Relaxed point defects in Na2GeO3 (Cc)

Each is one defect in a periodic cell, named by the atoms that it adds and removes. Nearby atoms may have rearranged, and its site needn't be the most stable one. Unless it was free, the lattice is the bulk crystal's, which may come from another functional.

One interstitial He atom (Ge4HeNa8O12), relaxed in r2SCAN with the lattice free:
25
Lattice="2.8322 -5.594 0.3027 4.4708 -0.0067 5.6956 -6.83 0.0084 4.4886" pbc="T T T"
O 3.146 -5.034 1.876
O -2.316 -0.56 1.957
O -0.056 -2.334 2.322
Ge -0.671 -0.709 2.429
Na -0.958 -4.565 2.883
Na 2.071 -2.925 2.884
He 3.983 -3.655 3.772
O -2.842 -3.343 4.178
O -0.382 -0.271 4.188
Ge -3.859 -4.686 4.57
Na -3.887 -1.303 4.739
Na -0.795 -2.602 4.856
O -0.22 -4.802 5.022
O 2.069 -3.04 5.245
O 5.809 -4.503 5.276
Ge 1.446 -4.651 5.404
Na 1.703 -0.732 5.372
Na 4.372 -2.827 5.753
O 1.739 -5.078 7.134
O -0.753 -2.342 7.092
O -3.439 -1.177 7.085
Na -1.306 -4.593 7.207
Ge -1.779 -1.04 7.522
Na 1.364 -2.689 7.683
O -1.544 -0.683 9.304
